Relaxed structures from a DFT study of these cases:
- dicarbonyl(methylcyclopentadienyl)(nitrosyl)molybdenum adsorbed on a full inhibitor layer of acetylacetone (enol) (bound by Hacac + NH2* → C5H7O2* + NH3; 3.4 per nm²) on amorphous Si3N4 with 4.3 NH2 and 4.3 NH per nm²
- the reaction [C5H7O2]* + Mo(MeCp)(CO)2(NO) → [C5H7O2]Mo(MeCp)(CO)(NO)* + CO (Mo(MeCp)(CO)2(NO) = dicarbonyl(methylcyclopentadienyl)(nitrosyl)molybdenum) at a full inhibitor layer of acetylacetone (enol) (bound by Hacac + NH2* → C5H7O2* + NH3; 3.4 per nm²) on amorphous Si3N4 with 4.3 NH2 and 4.3 NH per nm²
- the reaction Mo(MeCp)(CO)2(NO) → Mo(MeCp)(CO)(NO)* + CO (Mo(MeCp)(CO)2(NO) = dicarbonyl(methylcyclopentadienyl)(nitrosyl)molybdenum) at a full inhibitor layer of acetylacetone (enol) (bound by Hacac + NH2* → C5H7O2* + NH3; 3.4 per nm²) on amorphous Si3N4 with 4.3 NH2 and 4.3 NH per nm²
- the reaction N-H* + Mo(MeCp)(CO)2(NO) → N-Mo(CO)2(NO)* + MeCpH (Mo(MeCp)(CO)2(NO) = dicarbonyl(methylcyclopentadienyl)(nitrosyl)molybdenum) at a full inhibitor layer of acetylacetone (enol) (bound by Hacac + NH2* → C5H7O2* + NH3; 3.4 per nm²) on amorphous Si3N4 with 4.3 NH2 and 4.3 NH per nm²
- dicarbonyl(methylcyclopentadienyl)(nitrosyl)molybdenum adsorbed on a full inhibitor layer of acetylacetone (enol) (bound by Hacac + NH2* → C5H7O2* + NH3; 3.4 per nm²), less one molecule per cell, on amorphous Si3N4 with 4.3 NH2 and 4.3 NH per nm²
- the reaction [C5H7O2]* + Mo(MeCp)(CO)2(NO) → [C5H7O2]Mo(MeCp)(CO)(NO)* + CO (Mo(MeCp)(CO)2(NO) = dicarbonyl(methylcyclopentadienyl)(nitrosyl)molybdenum) at a full inhibitor layer of acetylacetone (enol) (bound by Hacac + NH2* → C5H7O2* + NH3; 3.4 per nm²), less one molecule per cell, on amorphous Si3N4 with 4.3 NH2 and 4.3 NH per nm²
- the reaction Mo(MeCp)(CO)2(NO) → Mo(MeCp)(CO)(NO)* + CO (Mo(MeCp)(CO)2(NO) = dicarbonyl(methylcyclopentadienyl)(nitrosyl)molybdenum) at a full inhibitor layer of acetylacetone (enol) (bound by Hacac + NH2* → C5H7O2* + NH3; 3.4 per nm²), less one molecule per cell, on amorphous Si3N4 with 4.3 NH2 and 4.3 NH per nm²
- the reaction N-H* + Mo(MeCp)(CO)2(NO) → N-Mo(CO)2(NO)* + MeCpH (Mo(MeCp)(CO)2(NO) = dicarbonyl(methylcyclopentadienyl)(nitrosyl)molybdenum) at a full inhibitor layer of acetylacetone (enol) (bound by Hacac + NH2* → C5H7O2* + NH3; 3.4 per nm²), less one molecule per cell, on amorphous Si3N4 with 4.3 NH2 and 4.3 NH per nm²

They can include metastable forms and reference structures, such as a clean host or a free molecule. Learned potentials proposed many of the starting structures, and made any amorphous part.

A slab (C23H50MoN44O9Si31), relaxed in r2SCAN+rVV10 with the first 39 atoms held:
158
Lattice="10.7284 0 0 0.5929 10.8538 0 0 0 30" pbc="T T F"
H 2.188 4.547 6
H 5.754 2.33 6.18
H 10.494 4.261 6.169
H 3.997 7.335 6.398
H 6.981 8.052 6.418
H 3.483 2.948 6.589
H 6.258 10.457 6.727
H 5.228 4.859 6.786
Si 1.007 4.577 6.898
H 1.956 8.568 7.009
H 10.335 1.802 7.178
N 3.734 6.919 7.282
Si 5.192 1.868 7.478
N 3.711 2.662 7.536
N 8.811 6.255 7.483
H 2.967 10.382 7.474
N 5.474 0.144 7.553
H 8.732 0.884 7.606
H 11.187 8.916 7.608
N 0.959 6.191 7.706
Si 7.428 7.49 7.714
N 8.138 0.096 7.828
Si 4.791 5.75 7.882
Si 2.231 7.385 7.867
N 10.335 8.554 8.019
N 1.193 3.546 8.275
Si 10.277 6.88 8.401
N 3.258 10.443 8.433
Si 10.619 2.415 8.501
N 6.178 6.616 8.522
Si 6.697 0.455 8.707
N 6.376 2.136 8.839
Si 2.889 3.427 8.774
Si 9.291 9.658 8.783
Si 8.696 4.95 8.914
N 7.897 8.588 8.904
N 9.094 3.269 8.985
N 3.942 4.813 9.137
N 2.371 7.853 9.543
N 0.548 1.139 9.549
Si 2.267 0.796 9.614
Si 3.49 9.26 9.63
Si 7.498 3.024 9.847
N 9.784 5.976 9.79
N 7.274 4.738 9.893
N 3.069 2.27 10.008
N 4.984 8.623 9.999
Si 6.641 8.923 10.036
Si 6.427 6.197 10.217
N 7.104 10.533 10.336
N 9.647 10.543 10.3
Si 3.939 5.087 10.829
N 3.432 10.56 10.804
Si 10.53 0.27 10.878
Si 1.971 7.074 11.104
N 7.035 7.591 11.099
N 2.319 5.344 11.314
N 5.017 6.284 11.25
Si 10.021 5.765 11.448
N 7.791 2.453 11.466
Si 8.432 10.355 11.5
Si 3.668 2.446 11.628
N 4.65 3.786 11.608
Si 4.721 7.948 11.621
N 0.977 9.688 11.589
N 0.389 7.056 11.746
N 10.509 4.124 11.793
N 3.047 7.996 12.138
N 4.743 1.264 12.236
N 10.496 1.365 12.245
Si 9.43 2.775 12.293
Si 1.422 4.236 12.326
N 8.982 8.87 12.311
Si 4.387 10.705 12.256
Si 10.651 8.582 12.406
H 5.126 3.98 12.487
N 8.7 6.027 12.522
Si 7.951 7.535 12.515
Si 6.463 1.751 12.567
N 2.218 2.715 12.599
N 5.268 9.28 12.585
Si 2.146 9.367 12.828
N 7.389 0.363 12.901
Si 1.271 1.377 13.187
N 2.94 10.838 13.304
H 8.855 5.576 13.418
H 5.797 9.284 13.451
H 7.781 10.636 13.71
H 3.693 6.113 13.76
N 6.214 2.839 13.862
N 9.083 3.17 13.928
O 1.203 4.906 13.859
N 0.87 8.807 13.858
O 7.167 7.816 13.952
H 6.348 5.287 14.088
H 7.079 3.249 14.205
H 3.782 4.439 14.313
H 9.71 3.841 14.362
H 1.001 8.074 14.543
H 8.969 2.388 14.558
H 5.674 2.461 14.633
C 3.434 5.439 14.584
O 0.701 1.615 14.731
C 1.963 5.468 14.783
C 6.673 5.736 15.029
C 6.547 7.208 14.964
H 9.627 0.163 15.124
H 7.722 5.47 15.178
O 6.187 10.163 15.167
H 3.346 1.401 15.344
O 9.835 5.783 15.362
H 3.95 5.779 15.476
H 2.783 3.05 15.608
H 6.09 5.313 15.845
H 8.281 1.059 15.905
C 1.302 1.573 15.924
C 1.399 6.09 15.859
C 5.848 7.923 15.885
C 5.665 9.359 15.946
C 2.715 2.028 15.984
C 9.097 0.344 16.055
C 10.709 6.295 16.065
H 9.187 10.283 16.393
H 2.079 6.539 16.573
H 3.721 9.917 16.572
H 5.398 7.347 16.682
C 0.61 1.208 17.04
H 3.109 1.997 16.996
H 10.773 8.214 17.022
C 4.723 9.854 17.014
O 5.824 1.989 17.09
C 9.971 0.804 17.166
C 10.328 7.228 17.189
H 4.422 -0.001 17.328
C 8.631 3.707 17.299
H 9.247 7.323 17.256
N 6.568 1.423 17.837
H 4.677 9.181 17.87
H 1.129 1.323 17.984
O 8.542 4.52 18.077
H 10.724 6.86 18.14
O 9.497 0.816 18.34
O 7.336 8.624 18.59
C 7.709 9.724 18.682
Mo 7.567 0.712 19.139
H 5.761 2.601 20.544
H 8.375 3.27 20.644
C 6.575 1.943 20.808
C 7.955 2.3 20.858
C 6.453 0.573 21.173
H 5.536 0.013 21.271
C 8.67 1.137 21.254
H 9.746 1.056 21.326
C 7.767 0.074 21.461
H 8.033 8.805 21.507
H 9.719 9.288 21.715
C 8.688 9.555 21.951
H 8.569 9.5 23.036

A slab (C22H50MoN44O8Si31), relaxed in r2SCAN+rVV10 with the first 39 atoms held:
156
Lattice="10.7284 0 0 0.5929 10.8538 0 0 0 30" pbc="T T F"
H 2.188 4.547 6
H 5.754 2.33 6.18
H 10.494 4.261 6.169
H 3.997 7.335 6.398
H 6.981 8.052 6.418
H 3.483 2.948 6.589
H 6.258 10.457 6.727
H 5.228 4.859 6.786
Si 1.007 4.577 6.898
H 1.956 8.568 7.009
H 10.335 1.802 7.178
N 3.734 6.919 7.282
Si 5.192 1.868 7.478
N 3.711 2.662 7.536
N 8.811 6.255 7.483
H 2.967 10.382 7.474
N 5.474 0.144 7.553
H 8.732 0.884 7.606
H 11.187 8.916 7.608
N 0.959 6.191 7.706
Si 7.428 7.49 7.714
N 8.138 0.096 7.828
Si 4.791 5.75 7.882
Si 2.231 7.385 7.867
N 10.335 8.554 8.019
N 1.193 3.546 8.275
Si 10.277 6.88 8.401
N 3.258 10.443 8.433
Si 10.619 2.415 8.501
N 6.178 6.616 8.522
Si 6.697 0.455 8.707
N 6.376 2.136 8.839
Si 2.889 3.427 8.774
Si 9.291 9.658 8.783
Si 8.696 4.95 8.914
N 7.897 8.588 8.904
N 9.094 3.269 8.985
N 3.942 4.813 9.137
N 2.371 7.853 9.543
N 0.548 1.138 9.548
Si 2.267 0.796 9.613
Si 3.49 9.26 9.63
Si 7.498 3.024 9.846
N 9.784 5.977 9.791
N 7.275 4.738 9.893
N 3.069 2.269 10.007
N 4.984 8.624 10
Si 6.641 8.923 10.037
Si 6.427 6.197 10.217
N 7.105 10.534 10.336
N 9.648 10.542 10.3
Si 3.938 5.087 10.829
N 3.431 10.56 10.804
Si 10.531 0.269 10.877
Si 1.971 7.075 11.104
N 7.035 7.591 11.101
N 5.017 6.284 11.25
N 2.318 5.345 11.314
Si 10.021 5.766 11.45
N 7.793 2.452 11.463
Si 8.432 10.356 11.501
Si 3.668 2.446 11.626
N 4.649 3.786 11.606
Si 4.722 7.948 11.621
N 0.976 9.687 11.591
N 0.388 7.056 11.747
N 10.509 4.124 11.794
N 3.047 7.998 12.137
N 4.743 1.264 12.235
N 10.497 1.364 12.243
Si 9.431 2.774 12.29
Si 1.423 4.237 12.327
N 8.981 8.87 12.312
Si 4.386 10.706 12.256
Si 10.65 8.582 12.408
H 5.131 3.977 12.483
N 8.701 6.028 12.527
Si 7.95 7.535 12.518
Si 6.463 1.752 12.564
N 2.219 2.715 12.597
N 5.267 9.28 12.587
Si 2.145 9.367 12.829
N 7.39 0.365 12.901
Si 1.273 1.377 13.185
N 2.94 10.838 13.305
H 8.847 5.569 13.42
H 5.802 9.284 13.449
H 7.778 10.638 13.71
N 6.214 2.852 13.848
H 3.664 6.164 13.753
N 9.078 3.16 13.927
O 1.205 4.901 13.862
N 0.869 8.807 13.86
O 7.165 7.815 13.956
H 6.354 5.294 14.116
H 7.082 3.263 14.184
H 3.798 4.493 14.303
H 9.703 3.829 14.368
H 8.978 2.361 14.538
H 0.996 8.075 14.547
H 5.675 2.487 14.626
C 3.427 5.484 14.577
O 0.7 1.623 14.726
C 1.957 5.475 14.785
C 6.557 7.218 14.982
C 6.673 5.746 15.058
H 9.645 0.188 15.198
H 7.719 5.474 15.221
O 6.222 10.179 15.165
H 3.334 1.38 15.37
O 9.825 5.703 15.389
H 2.826 3.057 15.51
H 3.94 5.835 15.468
H 8.247 1.077 15.892
C 1.295 1.654 15.92
H 6.08 5.332 15.87
C 1.383 6.077 15.868
C 5.875 7.947 15.906
C 2.72 2.068 15.96
C 5.701 9.384 15.956
C 9.099 0.423 16.107
C 10.689 6.238 16.087
H 9.227 10.371 16.517
H 2.056 6.539 16.581
H 3.757 9.941 16.586
H 5.428 7.38 16.712
H 3.107 2.097 16.974
O 5.766 2.139 16.982
C 4.763 9.895 17.021
C 0.585 1.387 17.053
H 10.734 8.142 17.08
C 9.942 1.003 17.187
C 10.29 7.151 17.221
H 4.458 0.049 17.312
H 9.207 7.243 17.274
N 6.516 1.627 17.761
H 4.731 9.241 17.891
H 1.094 1.567 17.992
H 10.674 6.767 18.17
O 9.439 1.127 18.342
O 7.397 8.87 18.622
C 7.719 9.988 18.708
Mo 7.502 1.002 19.115
H 5.578 2.864 20.403
H 8.152 3.673 20.51
C 6.42 2.262 20.71
C 7.779 2.694 20.764
C 6.363 0.907 21.139
C 8.546 1.59 21.222
H 5.474 0.306 21.252
H 9.623 1.569 21.313
C 7.695 0.49 21.467
H 8.068 9.213 21.61
H 9.725 9.79 21.813
C 8.679 10.015 22.025
H 8.549 10.003 23.111
